Relaxed structures from a DFT study of Sn on W's site at the 1/2⟨111⟩ screw dislocation in W (Im-3m)

They can include metastable forms and reference structures, such as a clean host or a free molecule. Learned potentials proposed many of the starting structures, and made any amorphous part.

The defect in the dipole's cell (SnW692), relaxed in PBEsol with the first 510 atoms held:
693
Lattice="27.0911 -24.573 1.3645 27.0911 24.573 -1.3645 0 0 8.1959" pbc="T T T"
W 27.739 21.22 -1.048
W 14.846 12.286 -0.56
W 38.057 12.286 -0.622
W 18.725 10.058 -0.394
W 34.188 10.056 -0.444
W 18.725 14.513 -0.394
W 34.188 14.516 -0.444
W 18.73 5.598 -0.292
W 22.596 7.825 -0.271
W 30.321 7.82 -0.297
W 26.46 10.053 -0.285
W 22.595 12.285 -0.315
W 30.324 12.285 -0.341
W 26.46 14.517 -0.285
W 22.596 16.746 -0.27
W 30.321 16.75 -0.297
W 30.312 3.35 -0.165
W 26.457 5.587 -0.202
W 26.457 18.983 -0.201
W 30.312 21.222 -0.164
W 18.73 1.13 -0.056
W 9.648 3.382 -0.082
W 22.593 3.359 -0.137
W 26.447 1.117 -0.048
W 26.448 23.455 -0.047
W 9.663 7.834 0.073
W 18.719 -3.354 0.215
W 14.889 -1.138 0.218
W 13.558 5.616 0.33
W 13.552 10.061 0.293
W 4.501 -1.111 0.377
W 36.767 14.515 0.355
W 14.84 -5.6 0.491
W 8.349 1.134 0.536
W 17.436 7.83 0.506
W 32.897 7.823 0.546
W 17.432 12.285 0.46
W 32.9 12.285 0.502
W 32.897 16.749 0.546
W 38.052 -10.062 0.614
W 4.494 3.365 0.618
W 21.306 10.056 0.584
W 29.036 10.053 0.603
W 25.172 12.285 0.616
W 21.306 14.514 0.584
W 29.035 14.518 0.603
W 13.577 1.143 0.677
W 17.444 3.369 0.681
W 21.307 5.595 0.679
W 29.031 5.586 0.688
W 25.172 7.822 0.658
W 25.172 16.748 0.659
W 29.031 18.985 0.689
W 10.966 -7.831 0.756
W 10.956 -3.378 0.835
W 25.167 3.355 0.781
W 25.166 21.217 0.783
W 21.302 1.125 0.865
W 29.02 1.113 0.852
W 8.365 5.604 0.854
W 7.092 -5.594 1.009
W 29.011 -3.359 1.044
W 17.446 -1.116 1.026
W 25.157 -1.118 0.955
W 25.147 -18.984 1.107
W 25.147 -5.588 1.108
W 21.292 -3.351 1.072
W 12.257 3.415 1.137
W 12.257 7.837 1.137
W 32.874 -18.973 1.198
W 29.008 -16.746 1.177
W 25.144 -14.517 1.191
W 21.28 -12.286 1.248
W 29.009 -12.286 1.222
W 25.144 -10.054 1.192
W 21.283 -7.821 1.204
W 29.009 -7.825 1.177
W 32.874 -5.599 1.199
W 7.067 -1.116 1.246
W 32.879 -14.514 1.3
W 32.879 -10.059 1.301
W 17.422 -5.593 1.263
W 16.141 10.059 1.327
W 35.477 12.286 1.317
W 16.141 14.512 1.328
W 17.416 -10.056 1.35
W 13.556 -3.378 1.437
W 3.211 1.126 1.408
W 16.149 5.603 1.419
W 35.476 16.746 1.351
W 13.547 -12.287 1.528
W 36.758 -12.287 1.467
W 13.547 -7.831 1.515
W 20.017 7.828 1.501
W 23.884 10.054 1.53
W 31.611 10.053 1.461
W 20.015 12.285 1.454
W 27.748 12.285 1.518
W 23.884 14.516 1.531
W 31.611 14.518 1.461
W 10.935 1.141 1.594
W 7.069 3.37 1.591
W 23.882 5.591 1.617
W 31.605 5.588 1.551
W 27.747 7.82 1.56
W 27.747 16.75 1.561
W 23.882 18.98 1.618
W 31.605 18.983 1.552
W 40.643 -10.062 1.658
W 16.163 1.133 1.737
W 20.019 3.365 1.655
W 27.739 3.351 1.683
W 27.739 21.22 1.684
W 9.673 -5.6 1.781
W 23.876 1.121 1.778
W 27.728 -23.452 1.859
W 20.012 -1.111 1.896
W 27.729 -1.121 1.861
W 10.956 5.617 1.943
W 27.721 -18.98 2.021
W 27.722 -5.591 2.021
W 23.865 -3.352 1.955
W 31.585 -3.365 1.984
W 23.857 -16.751 2.078
W 31.587 -16.744 2.137
W 27.72 -14.516 2.108
W 23.856 -12.286 2.12
W 27.72 -10.055 2.108
W 23.857 -7.821 2.079
W 31.587 -7.828 2.138
W 19.999 -5.588 2.088
W 5.793 -3.355 2.058
W 16.145 -3.365 2.138
W 9.624 -1.138 2.056
W 38.057 12.286 2.11
W 31.589 -12.286 2.185
W 19.993 -10.054 2.177
W 1.929 -1.114 2.218
W 14.85 7.834 2.201
W 14.846 12.286 2.172
W 35.463 -14.513 2.311
W 16.127 -12.286 2.321
W 35.463 -10.06 2.311
W 16.128 -7.826 2.288
W 5.783 1.13 2.329
W 18.725 10.058 2.338
W 34.188 10.056 2.288
W 18.725 14.513 2.338
W 34.188 14.516 2.288
W 14.865 3.382 2.354
W 18.73 5.598 2.44
W 30.321 7.82 2.435
W 26.46 10.053 2.447
W 22.595 12.285 2.417
W 30.324 12.285 2.391
W 26.46 14.517 2.447
W 30.321 16.75 2.435
W 39.348 -12.287 2.501
W 12.256 -10.059 2.502
W 12.257 -5.603 2.502
W 12.258 -1.144 2.499
W 26.457 5.587 2.53
W 22.596 7.825 2.461
W 22.596 16.746 2.462
W 26.457 18.983 2.531
W 9.648 3.382 2.65
W 22.593 3.359 2.595
W 30.312 3.35 2.567
W 30.312 21.222 2.568
W 18.73 1.13 2.676
W 26.447 1.117 2.684
W 26.448 23.455 2.685
W 22.584 -1.114 2.787
W 30.302 -1.126 2.774
W 9.663 7.834 2.805
W 26.437 -21.217 2.856
W 8.368 -3.366 2.867
W 18.719 -3.354 2.947
W 26.438 -3.355 2.857
W 30.297 -18.976 2.959
W 26.432 -16.749 2.979
W 22.568 -14.518 3.035
W 26.432 -12.285 3.023
W 22.568 -10.053 3.035
W 26.432 -7.823 2.98
W 22.573 -5.587 2.95
W 30.297 -5.596 2.959
W 14.889 -1.138 2.95
W 13.552 10.061 3.025
W 34.168 -16.743 3.132
W 30.298 -14.515 3.054
W 18.704 -12.286 3.137
W 30.298 -10.057 3.055
W 18.707 -7.823 3.093
W 34.168 -7.831 3.133
W 4.501 -1.111 3.109
W 13.558 5.616 3.062
W 36.767 14.515 3.087
W 34.172 -12.286 3.178
W 14.84 -5.6 3.223
W 17.436 7.83 3.238
W 17.432 12.285 3.192
W 32.9 12.285 3.234
W 38.052 -14.512 3.345
W 14.837 -10.058 3.283
W 38.052 -10.062 3.346
W 8.349 1.134 3.268
W 32.897 7.823 3.278
W 21.306 10.056 3.316
W 29.036 10.053 3.335
W 25.172 12.285 3.348
W 21.306 14.514 3.316
W 29.035 14.518 3.335
W 32.897 16.749 3.278
W 13.577 1.143 3.409
W 4.494 3.365 3.35
W 17.444 3.369 3.413
W 21.307 5.595 3.411
W 29.031 5.586 3.42
W 25.172 7.822 3.39
W 25.172 16.748 3.391
W 29.031 18.985 3.421
W 10.966 -7.831 3.488
W 25.167 3.355 3.513
W 25.166 21.217 3.515
W 10.956 -3.378 3.567
W 21.302 1.125 3.597
W 29.02 1.113 3.584
W 8.365 5.604 3.586
W 7.092 -5.594 3.741
W 25.157 -1.118 3.687
W 29.011 -21.213 3.774
W 25.147 -18.984 3.839
W 25.147 -5.588 3.84
W 21.292 -3.351 3.804
W 29.011 -3.359 3.776
W 17.446 -1.116 3.758
W 32.874 -18.973 3.93
W 29.008 -16.746 3.909
W 25.144 -14.517 3.923
W 25.144 -10.054 3.924
W 21.283 -7.821 3.936
W 29.009 -7.825 3.909
W 32.874 -5.599 3.931
W 12.257 3.415 3.869
W 12.257 7.837 3.869
W 32.879 -14.514 4.032
W 21.28 -12.286 3.98
W 29.009 -12.286 3.954
W 32.879 -10.059 4.033
W 17.422 -5.593 3.995
W 7.067 -1.116 3.978
W 35.477 12.286 4.049
W 17.416 -10.056 4.082
W 3.211 1.126 4.14
W 16.141 10.059 4.059
W 16.141 14.512 4.06
W 35.476 16.746 4.083
W 36.758 -12.287 4.199
W 13.547 -7.831 4.247
W 13.556 -3.378 4.169
W 16.149 5.603 4.151
W 20.017 7.828 4.233
W 31.611 10.053 4.193
W 20.015 12.285 4.186
W 31.611 14.518 4.193
W 13.547 -12.287 4.26
W 10.935 1.141 4.326
W 7.069 3.37 4.323
W 23.882 5.591 4.349
W 31.605 5.588 4.283
W 27.747 7.82 4.292
W 23.884 10.054 4.262
W 27.748 12.285 4.25
W 23.884 14.516 4.263
W 27.747 16.75 4.293
W 31.605 18.983 4.283
W 40.643 -10.062 4.39
W 20.019 3.365 4.387
W 27.739 3.351 4.415
W 23.882 18.98 4.35
W 27.739 21.22 4.416
W 9.673 -5.6 4.513
W 16.163 1.133 4.469
W 23.876 1.121 4.51
W 27.728 -23.452 4.591
W 20.012 -1.111 4.628
W 27.729 -1.121 4.593
W 23.865 -3.352 4.687
W 31.585 -3.365 4.716
W 10.956 5.617 4.675
W 27.721 -18.98 4.753
W 23.857 -16.751 4.81
W 27.72 -14.516 4.84
W 27.72 -10.055 4.84
W 23.857 -7.821 4.811
W 19.999 -5.588 4.82
W 27.722 -5.591 4.753
W 5.793 -3.355 4.79
W 9.624 -1.138 4.788
W 38.057 12.286 4.842
W 31.587 -16.744 4.869
W 23.856 -12.286 4.852
W 31.589 -12.286 4.917
W 19.993 -10.054 4.909
W 31.587 -7.828 4.87
W 16.145 -3.365 4.87
W 14.85 7.834 4.933
W 14.846 12.286 4.904
W 35.463 -14.513 5.043
W 35.463 -10.06 5.043
W 16.128 -7.827 5.02
W 1.929 -1.114 4.95
W 34.188 10.056 5.02
W 34.188 14.516 5.02
W 16.127 -12.286 5.053
W 5.783 1.13 5.061
W 14.865 3.382 5.086
W 18.725 10.058 5.07
W 22.595 12.285 5.149
W 30.324 12.285 5.123
W 18.725 14.513 5.07
W 39.348 -12.287 5.233
W 12.256 -10.059 5.234
W 12.257 -5.603 5.234
W 12.258 -1.144 5.231
W 18.73 5.598 5.172
W 22.596 7.825 5.193
W 30.321 7.82 5.167
W 26.46 10.053 5.179
W 26.46 14.517 5.179
W 22.596 16.746 5.194
W 30.321 16.75 5.167
W 22.593 3.359 5.327
W 30.312 3.35 5.299
W 26.457 5.587 5.262
W 26.457 18.983 5.263
W 30.312 21.222 5.3
W 18.73 1.13 5.408
W 26.447 1.117 5.416
W 9.648 3.382 5.382
W 26.448 23.455 5.417
W 22.584 -1.114 5.519
W 30.302 -1.126 5.506
W 9.663 7.834 5.537
W 26.437 -21.217 5.588
W 8.368 -3.366 5.599
W 26.438 -3.355 5.589
W 30.297 -18.976 5.691
W 26.432 -16.749 5.711
W 26.432 -7.823 5.712
W 22.573 -5.587 5.682
W 30.297 -5.596 5.691
W 18.719 -3.354 5.679
W 14.889 -1.138 5.682
W 22.568 -14.518 5.767
W 30.298 -14.515 5.786
W 26.432 -12.285 5.755
W 22.568 -10.053 5.767
W 30.298 -10.057 5.786
W 18.707 -7.823 5.825
W 4.501 -1.111 5.841
W 13.558 5.616 5.794
W 13.552 10.061 5.757
W 36.767 14.515 5.819
W 34.168 -16.743 5.864
W 18.704 -12.286 5.869
W 34.172 -12.286 5.91
W 34.168 -7.831 5.865
W 17.432 12.285 5.924
W 14.837 -10.058 6.015
W 14.84 -5.6 5.955
W 8.349 1.134 6
W 17.436 7.83 5.97
W 32.897 7.823 6.01
W 21.306 10.056 6.048
W 32.9 12.285 5.966
W 21.306 14.514 6.048
W 32.897 16.749 6.01
W 38.052 -14.512 6.077
W 38.052 -10.062 6.078
W 13.577 1.143 6.141
W 4.494 3.365 6.082
W 17.444 3.369 6.145
W 21.307 5.595 6.143
W 25.172 7.822 6.122
W 29.036 10.053 6.067
W 25.172 12.285 6.08
W 29.035 14.518 6.067
W 25.172 16.748 6.123
W 10.966 -7.831 6.22
W 25.167 3.355 6.245
W 29.031 5.586 6.152
W 29.031 18.985 6.153
W 25.166 21.217 6.247
W 10.956 -3.378 6.299
W 21.302 1.125 6.329
W 29.02 1.113 6.316
W 8.365 5.604 6.318
W 25.157 -1.118 6.419
W 29.011 -21.213 6.506
W 7.092 -5.594 6.473
W 21.292 -3.351 6.536
W 29.011 -3.359 6.508
W 17.446 -1.116 6.49
W 25.147 -18.984 6.571
W 29.008 -16.746 6.641
W 29.009 -7.825 6.641
W 25.147 -5.588 6.572
W 12.257 3.415 6.601
W 12.257 7.837 6.601
W 32.874 -18.973 6.662
W 25.144 -14.517 6.655
W 21.28 -12.286 6.712
W 29.009 -12.286 6.686
W 25.144 -10.054 6.655
W 21.283 -7.821 6.668
W 17.422 -5.593 6.727
W 32.874 -5.599 6.663
W 7.067 -1.116 6.71
W 32.879 -14.514 6.764
W 17.416 -10.056 6.814
W 32.879 -10.059 6.765
W 16.141 10.059 6.791
W 35.477 12.286 6.781
W 16.141 14.512 6.792
W 35.476 16.746 6.815
W 36.758 -12.287 6.931
W 13.556 -3.378 6.901
W 3.211 1.126 6.872
W 16.149 5.603 6.883
W 31.611 10.053 6.925
W 20.015 12.285 6.918
W 31.611 14.518 6.926
W 13.547 -12.287 6.992
W 13.547 -7.831 6.979
W 31.605 5.588 7.015
W 20.017 7.828 6.965
W 27.747 7.82 7.024
W 23.884 10.054 6.994
W 27.748 12.285 6.982
W 23.884 14.516 6.995
W 27.747 16.75 7.025
W 31.605 18.983 7.016
W 40.643 -10.062 7.122
W 10.935 1.141 7.058
W 7.069 3.37 7.055
W 20.019 3.365 7.119
W 27.739 3.351 7.147
W 23.882 5.591 7.081
W 23.882 18.98 7.082
W 9.673 -5.6 7.245
W 16.163 1.133 7.201
W 23.876 1.121 7.242
W 27.728 -23.452 7.323
W 27.729 -1.121 7.325
W 23.865 -3.352 7.419
W 31.585 -3.365 7.448
W 20.012 -1.111 7.36
W 10.956 5.617 7.407
W 27.721 -18.98 7.485
W 23.857 -16.751 7.542
W 23.857 -7.821 7.543
W 27.722 -5.591 7.485
W 5.793 -3.355 7.522
W 9.624 -1.138 7.52
W 31.587 -16.744 7.601
W 27.72 -14.516 7.572
W 23.856 -12.286 7.584
W 31.589 -12.286 7.649
W 19.993 -10.054 7.641
W 27.72 -10.055 7.572
W 31.587 -7.828 7.602
W 19.999 -5.588 7.552
W 16.145 -3.365 7.602
W 1.929 -1.114 7.682
W 14.85 7.834 7.665
W 35.463 -14.513 7.775
W 16.127 -12.286 7.785
W 35.463 -10.06 7.775
W 16.128 -7.827 7.752
W 5.783 1.13 7.793
W 14.865 3.382 7.819
W 39.348 -12.287 7.966
W 12.256 -10.059 7.966
W 12.257 -5.603 7.966
W 12.258 -1.144 7.963
W 30.302 -1.126 8.238
W 26.437 -21.217 8.32
W 8.368 -3.366 8.331
W 26.438 -3.355 8.321
W 22.584 -1.114 8.251
W 30.297 -18.976 8.423
W 26.432 -16.749 8.443
W 26.432 -7.823 8.444
W 22.573 -5.587 8.414
W 30.297 -5.596 8.423
W 22.568 -14.518 8.499
W 30.298 -14.515 8.518
W 26.432 -12.285 8.487
W 22.568 -10.053 8.499
W 30.298 -10.057 8.519
W 34.168 -16.743 8.596
W 18.704 -12.286 8.601
W 34.172 -12.286 8.642
W 18.707 -7.823 8.557
W 34.168 -7.831 8.597
W 14.837 -10.058 8.748
W 38.052 -14.512 8.809
W 29.011 -21.213 9.238
W 44.52 5.605 -0.094
W 40.614 3.404 0.139
W 34.158 -3.371 0.227
W 38.012 -1.151 0.235
W 40.638 7.83 0.16
W 47.11 -3.366 0.279
W 43.229 -1.101 0.315
W 50.969 -1.123 0.409
W 36.762 5.6 0.43
W 36.766 10.058 0.359
W 47.12 1.113 0.528
W 38.043 -5.622 0.575
W 36.701 1.132 0.697
W 32.883 3.354 0.695
W 47.095 5.594 0.725
W 21.308 18.975 0.674
W 41.941 -7.834 0.829
W 43.235 3.377 0.786
W 43.219 7.828 0.932
W 41.955 -3.386 0.965
W 32.872 -1.132 0.965
W 45.821 -5.6 1.063
W 39.347 10.059 1.143
W 21.284 -16.749 1.204
W 49.683 -3.36 1.225
W 39.344 5.606 1.16
W 36.736 -3.385 1.283
W 45.824 -1.134 1.294
W 39.293 1.146 1.256
W 17.415 -14.515 1.353
W 36.753 -7.836 1.437
W 49.682 1.113 1.42
W 35.476 7.827 1.357
W 35.454 3.365 1.511
W 20.017 16.743 1.499
W 45.819 3.365 1.586
W 40.646 -5.617 1.685
W 31.591 1.11 1.745
W 41.961 1.169 1.652
W 44.527 -7.832 1.864
W 35.435 -1.136 1.907
W 41.93 5.61 1.882
W 41.928 10.057 1.924
W 23.869 -21.22 1.954
W 44.529 -3.362 2.018
W 40.653 -1.151 1.961
W 38.056 7.831 2.137
W 19.993 -14.517 2.178
W 35.454 -5.605 2.218
W 48.395 -1.127 2.222
W 38.034 3.381 2.237
W 52.249 1.117 2.32
W 44.549 1.118 2.38
W 48.388 3.35 2.436
W 34.182 5.592 2.383
W 39.347 -7.84 2.499
W 39.346 -3.415 2.494
W 34.154 1.114 2.616
W 44.512 5.593 2.633
W 43.241 -5.606 2.771
W 40.632 3.389 2.853
W 40.636 7.83 2.893
W 22.575 -18.985 2.951
W 34.158 -3.371 2.959
W 47.108 -3.368 3.012
W 38.018 -1.149 2.963
W 18.709 -16.745 3.096
W 43.259 -1.154 3.056
W 50.969 -1.124 3.143
W 36.767 10.057 3.091
W 36.763 5.602 3.163
W 38.043 -5.62 3.306
W 47.102 1.111 3.259
W 36.715 1.136 3.429
W 32.883 3.354 3.427
W 21.308 18.975 3.407
W 43.244 3.374 3.516
W 47.092 5.594 3.457
W 41.941 -7.836 3.561
W 41.952 -3.396 3.688
W 32.873 -1.132 3.698
W 43.219 7.828 3.665
W 45.822 -5.602 3.793
W 21.285 -16.749 3.936
W 39.351 5.594 3.9
W 39.348 10.06 3.875
W 36.735 -3.388 4.013
W 49.683 -3.361 3.957
W 45.83 -1.137 4.019
W 39.327 1.134 3.963
W 17.415 -14.513 4.084
W 35.475 7.826 4.09
W 36.753 -7.835 4.168
W 41.997 1.104 4.242
W 49.68 1.113 4.15
W 35.457 3.363 4.244
W 20.018 16.742 4.231
W 45.824 3.356 4.307
W 40.646 -5.621 4.419
W 31.591 1.111 4.477
W 44.527 -7.832 4.597
W 35.437 -1.136 4.637
W 41.929 5.604 4.606
W 23.868 -21.22 4.687
W 40.646 -1.188 4.667
W 41.928 10.057 4.655
W 44.536 -3.374 4.757
W 19.993 -14.516 4.911
W 38.058 7.83 4.867
W 35.453 -5.606 4.95
W 48.395 -1.127 4.955
W 38.044 3.379 4.959
W 44.546 1.109 5.111
W 52.248 1.117 5.052
W 34.183 5.592 5.114
W 39.347 -7.84 5.231
W 39.335 -3.425 5.225
W 48.39 3.352 5.168
W 34.152 1.115 5.347
W 44.523 5.607 5.364
W 43.239 -5.606 5.504
W 40.662 3.339 5.593
W 40.638 7.831 5.626
W 22.575 -18.984 5.682
W 34.158 -3.372 5.69
W 47.11 -3.366 5.744
W 38.014 -1.153 5.691
W 18.709 -16.742 5.826
W 43.261 -1.175 5.77
W 36.767 10.056 5.824
W 50.968 -1.123 5.874
W 36.764 5.599 5.894
W 38.044 -5.621 6.039
W 47.117 1.111 5.986
W 21.307 18.976 6.139
W 36.704 1.134 6.161
W 32.882 3.354 6.16
W 43.289 3.412 6.223
W 47.096 5.595 6.187
W 41.941 -7.836 6.293
W 41.948 -3.396 6.424
W 32.873 -1.132 6.429
W 43.219 7.828 6.395
W 45.82 -5.599 6.526
W 39.349 5.603 6.617
W 39.347 10.059 6.607
W 21.285 -16.748 6.668
W 36.733 -3.385 6.746
W 49.684 -3.361 6.689
W 39.281 1.13 6.703
W 17.416 -14.514 6.817
W 45.824 -1.134 6.756
W 35.476 7.826 6.821
W 36.753 -7.837 6.9
W 49.677 1.113 6.883
Sn 41.996 1.148 7.045
W 35.455 3.364 6.974
W 45.837 3.37 7.045
W 20.017 16.744 6.962
W 40.646 -5.62 7.151
W 31.59 1.11 7.209
W 44.527 -7.831 7.329
W 41.93 5.604 7.341
W 23.868 -21.221 7.418
W 40.625 -1.191 7.418
W 35.436 -1.138 7.37
W 41.928 10.058 7.388
W 44.536 -3.369 7.497
W 19.994 -14.515 7.643
W 38.058 7.829 7.6
W 35.454 -5.605 7.682
W 48.394 -1.127 7.688
W 38.032 3.377 7.697
W 52.25 1.117 7.784
W 34.181 5.592 7.846
W 44.603 1.138 7.869
W 48.391 3.353 7.902
W 39.347 -7.841 7.963
W 39.338 -3.424 7.958
W 34.154 1.115 8.079
W 43.24 -5.605 8.236
W 22.576 -18.984 8.414
W 18.708 -16.747 8.559
